Relaxed crystal structures

Gd2Mg2O5 (R-3m), relaxed in r2SCAN:
{"group": "R-3m", "cell": {"a": 3.566, "c": 32.479}, "sites": [["Gd", "6c", 0, 0, 0.3806], ["Mg", "6c", 0, 0, 0.198], ["O", "3a", 0, 0, 0], ["O", "6c", 0, 0, 0.1343], ["O", "6c", 0, 0, 0.2646]]}

Gd2Mg2O5 (Pnma), relaxed in r2SCAN:
{"group": "Pnma", "cell": {"a": 5.583, "b": 14.979, "c": 5.546}, "sites": [["Gd", "8d", 0.4422, 0.1126, 0.0137], ["Mg", "4a", 0, 0, 0], ["Mg", "4c", 0.9341, 0.25, 0.9523], ["O", "8d", 0.304, 0.9754, 0.1974], ["O", "8d", 0.0421, 0.1394, 0.0993], ["O", "4c", 0.5826, 0.25, 0.8773]]}

Gd2Mg2O5 (Pnnm), relaxed in r2SCAN:
{"group": "Pnnm", "cell": {"a": 5.424, "b": 13.053, "c": 3.457}, "sites": [["Gd", "4g", 0.1895, 0.1695, 0], ["Mg", "4g", 0.2507, 0.4532, 0], ["O", "2a", 0, 0, 0], ["O", "4g", 0.0963, 0.5966, 0], ["O", "4g", 0.4119, 0.3146, 0]]}

Gd2Mg2O5 (P-1), relaxed in r2SCAN:
{"group": "P-1", "cell": {"a": 5.927, "b": 6.018, "c": 26.043, "alpha": 92.92, "beta": 86.75, "gamma": 89.99}, "sites": [["Gd", "2i", 0.9922, 0.7216, 0.0458], ["Gd", "2i", 0.4851, 0.2216, 0.0458], ["Gd", "2i", 0.966, 0.2815, 0.1175], ["Gd", "2i", 0.4755, 0.7816, 0.1176], ["Gd", "2i", 0.4409, 0.2222, 0.2113], ["Gd", "2i", 0.9539, 0.7221, 0.2113], ["Gd", "2i", 0.4295, 0.7849, 0.2797], ["Gd", "2i", 0.9313, 0.2848, 0.2797], ["Mg", "2i", 0.17, 0.0999, 0.3722], ["Mg", "2i", 0.1434, 0.6001, 0.3721], ["Mg", "2i", 0.6536, 0.0975, 0.3833], ["Mg", "2i", 0.6547, 0.5971, 0.3833], ["Mg", "2i", 0.3807, 0.8647, 0.4597], ["Mg", "2i", 0.89, 0.3646, 0.4597], ["Mg", "2i", 0.8887, 0.8674, 0.4593], ["Mg", "2i", 0.3807, 0.3675, 0.4594], ["O", "2i", 0.8434, 0.356, 0.0344], ["O", "2i", 0.6395, 0.856, 0.0344], ["O", "2i", 0.2677, 0.5028, 0.0816], ["O", "2i", 0.1916, 1.0028, 0.0816], ["O", "2i", 0.8292, 0.6539, 0.1308], ["O", "2i", 0.6057, 0.154, 0.1308], ["O", "2i", 0.3125, 0.8446, 0.197], ["O", "2i", 0.0894, 0.3446, 0.197], ["O", "2i", 0.7231, 0.9999, 0.2469], ["O", "2i", 0.6539, 0.5, 0.2469], ["O", "2i", 0.2462, 0.1113, 0.2908], ["O", "2i", 0.1091, 0.6113, 0.2908], ["O", "2i", 0.4141, 0.842, 0.3739], ["O", "2i", 0.8988, 0.342, 0.3737], ["O", "2i", 0.8964, 0.8529, 0.3807], ["O", "2i", 0.4125, 0.353, 0.3809], ["O", "2i", 0.1363, 0.1156, 0.4585], ["O", "2i", 0.1327, 0.6164, 0.4588], ["O", "2i", 0.635, 0.1167, 0.4607], ["O", "2i", 0.6366, 0.6159, 0.4606]]}

Gd2Mg2O5 (Cmcm), relaxed in r2SCAN:
{"group": "Cmcm", "cell": {"a": 3.151, "b": 10.369, "c": 13.659}, "sites": [["Gd", "4a", 0, 0, 0], ["Gd", "4c", 0, 0.5083, 0.25], ["Mg", "8f", 0, 0.2547, 0.1211], ["O", "4c", 0, 0.1621, 0.25], ["O", "8f", 0, 0.3601, 0.5604], ["O", "8f", 0, 0.1057, 0.6459]]}

Gd2Mg2O5 (P-1), relaxed in r2SCAN:
{"group": "P-1", "cell": {"a": 5.976, "b": 5.929, "c": 30.401, "alpha": 87.49, "beta": 92.24, "gamma": 119.82}, "sites": [["Gd", "2i", 0.334, 0.6644, 0.0127], ["Gd", "2i", 0.0084, 0.9886, 0.0691], ["Gd", "2i", 0.6768, 0.3156, 0.0967], ["Gd", "2i", 0.354, 0.6424, 0.1492], ["Gd", "2i", 0.0198, 0.97, 0.1789], ["Gd", "2i", 0.7009, 0.2841, 0.2399], ["Gd", "2i", 0.3547, 0.6059, 0.2555], ["Gd", "2i", 0.056, 0.948, 0.3222], ["Mg", "2i", 0.5571, 0.9492, 0.3489], ["Mg", "2i", 0.5776, 0.4379, 0.3486], ["Mg", "2i", 0.4031, 0.0934, 0.4222], ["Mg", "2i", 0.919, 0.1067, 0.4186], ["Mg", "2i", 0.3968, 0.5917, 0.4199], ["Mg", "2i", 0.9195, 0.5986, 0.4194], ["Mg", "2i", 0.2504, 0.2499, 0.5009], ["Mg", "2i", 0.7496, 0.2499, 0.4994], ["O", "2i", 0.383, 0.3287, 0.0417], ["O", "2i", 0.6691, 0.0344, 0.0416], ["O", "2i", 0.9622, 0.6144, 0.0415], ["O", "2i", 0.2994, 0.9757, 0.1233], ["O", "2i", 0.0148, 0.2683, 0.1239], ["O", "2i", 0.7262, 0.6929, 0.1232], ["O", "2i", 0.0569, 0.6217, 0.2064], ["O", "2i", 0.3755, 0.3411, 0.2045], ["O", "2i", 0.6383, 0.924, 0.2043], ["O", "2i", 1.0126, 0.2468, 0.2829], ["O", "2i", 0.6941, 0.5897, 0.291], ["O", "2i", 0.411, 0.9748, 0.2923], ["O", "2i", 0.2484, 0.2628, 0.3788], ["O", "2i", 0.7272, 0.2635, 0.3829], ["O", "2i", 0.2396, 0.7798, 0.3818], ["O", "2i", 0.7343, 0.7755, 0.3783], ["O", "2i", 0.0769, 0.9234, 0.4601], ["O", "2i", 0.579, 0.9216, 0.4604], ["O", "2i", 0.08, 0.4227, 0.4601], ["O", "2i", 0.5796, 0.4263, 0.4597]]}

Gd2Mg2O5 (P-3m1), relaxed in r2SCAN:
{"group": "P-3m1", "cell": {"a": 3.646, "c": 81.162}, "sites": [["Gd", "2d", "1/3", "2/3", 0.0557], ["Gd", "2d", "1/3", "2/3", 0.1303], ["Gd", "2d", "1/3", "2/3", 0.2048], ["Gd", "2d", "1/3", "2/3", 0.2794], ["Gd", "2d", "2/3", "1/3", 0.0188], ["Gd", "2d", "2/3", "1/3", 0.0934], ["Gd", "2d", "2/3", "1/3", 0.1679], ["Gd", "2d", "2/3", "1/3", 0.2425], ["Mg", "2d", "2/3", "1/3", 0.3115], ["Mg", "2d", "1/3", "2/3", 0.3363], ["Mg", "2d", "2/3", "1/3", 0.3616], ["Mg", "2d", "1/3", "2/3", 0.3867], ["Mg", "2d", "2/3", "1/3", 0.4119], ["Mg", "2d", "1/3", "2/3", 0.4371], ["Mg", "2d", "2/3", "1/3", 0.4622], ["Mg", "2d", "1/3", "2/3", 0.4874], ["O", "2c", 0, 0, 0.0373], ["O", "2c", 0, 0, 0.1118], ["O", "2c", 0, 0, 0.1864], ["O", "2c", 0, 0, 0.2609], ["O", "2d", "2/3", "1/3", 0.0639], ["O", "2d", "2/3", "1/3", 0.1385], ["O", "2d", "2/3", "1/3", 0.213], ["O", "2d", "2/3", "1/3", 0.287], ["O", "2d", "1/3", "2/3", 0.0106], ["O", "2d", "1/3", "2/3", 0.0852], ["O", "2d", "1/3", "2/3", 0.1597], ["O", "2d", "1/3", "2/3", 0.2343], ["O", "2d", "1/3", "2/3", 0.3109], ["O", "2d", "2/3", "1/3", 0.3365], ["O", "2d", "1/3", "2/3", 0.3615], ["O", "2d", "2/3", "1/3", 0.3867], ["O", "2d", "1/3", "2/3", 0.4119], ["O", "2d", "2/3", "1/3", 0.4371], ["O", "2d", "1/3", "2/3", 0.4622], ["O", "2d", "2/3", "1/3", 0.4874]]}

Gd2Mg2O5 (P-3m1), relaxed in r2SCAN:
{"group": "P-3m1", "cell": {"a": 3.648, "c": 10.196}, "sites": [["Gd", "2d", "1/3", "2/3", 0.1469], ["Mg", "2d", "2/3", "1/3", 0.4029], ["O", "1a", 0, 0, 0], ["O", "2d", "2/3", "1/3", 0.2075], ["O", "2d", "1/3", "2/3", 0.3967]]}

Gd2Mg2O5 (P-3m1), relaxed in r2SCAN:
{"group": "P-3m1", "cell": {"a": 3.646, "c": 20.338}, "sites": [["Gd", "2d", "1/3", "2/3", 0.0751], ["Gd", "2d", "1/3", "2/3", 0.7777], ["Mg", "2d", "1/3", "2/3", 0.3505], ["Mg", "2d", "1/3", "2/3", 0.5506], ["O", "2c", 0, 0, 0.1486], ["O", "2d", "1/3", "2/3", 0.2526], ["O", "2d", "1/3", "2/3", 0.4501], ["O", "2d", "1/3", "2/3", 0.652], ["O", "2d", "1/3", "2/3", 0.9576]]}

Gd2Mg2O5 (P-1), relaxed in r2SCAN:
{"group": "P-1", "cell": {"a": 5.917, "b": 6.003, "c": 13.484, "alpha": 94.18, "beta": 83.87, "gamma": 89.48}, "sites": [["Gd", "2i", 0.9661, 0.7245, 0.0929], ["Gd", "2i", 0.4898, 0.2236, 0.0927], ["Gd", "2i", 0.9488, 0.2936, 0.2259], ["Gd", "2i", 0.4414, 0.7902, 0.2243], ["Mg", "2i", 0.1493, 0.1079, 0.4304], ["Mg", "2i", 0.1502, 0.6147, 0.4323], ["Mg", "2i", 0.6332, 0.1106, 0.3979], ["Mg", "2i", 0.6569, 0.6146, 0.4088], ["O", "2i", 0.8527, 0.3416, 0.0622], ["O", "2i", 0.6175, 0.8414, 0.0619], ["O", "2i", 0.2446, 0.503, 0.1622], ["O", "2i", 0.1756, 0.004, 0.1606], ["O", "2i", 0.7548, 0.6164, 0.2466], ["O", "2i", 0.6244, 0.1183, 0.2456], ["O", "2i", 0.9076, 0.3559, 0.4102], ["O", "2i", 0.3909, 0.8531, 0.4034], ["O", "2i", 0.8996, 0.8702, 0.4217], ["O", "2i", 0.3864, 0.3621, 0.4306]]}

Gd2Mg2O5 (P21/m), relaxed in r2SCAN:
{"group": "P2_1/m", "cell": {"a": 6.786, "b": 3.988, "c": 8.639, "beta": 91.08}, "sites": [["Gd", "2e", 0.0534, 0.25, 0.3326], ["Gd", "2e", 0.3924, 0.25, 0.6584], ["Mg", "2e", 0.4359, 0.25, 0.1111], ["Mg", "2e", 0.8397, 0.25, 0.0039], ["O", "2e", 0.0609, 0.25, 0.6055], ["O", "2e", 0.1302, 0.25, 0.0719], ["O", "2e", 0.3905, 0.25, 0.3844], ["O", "2e", 0.571, 0.25, 0.8938], ["O", "2e", 0.7273, 0.25, 0.2168]]}
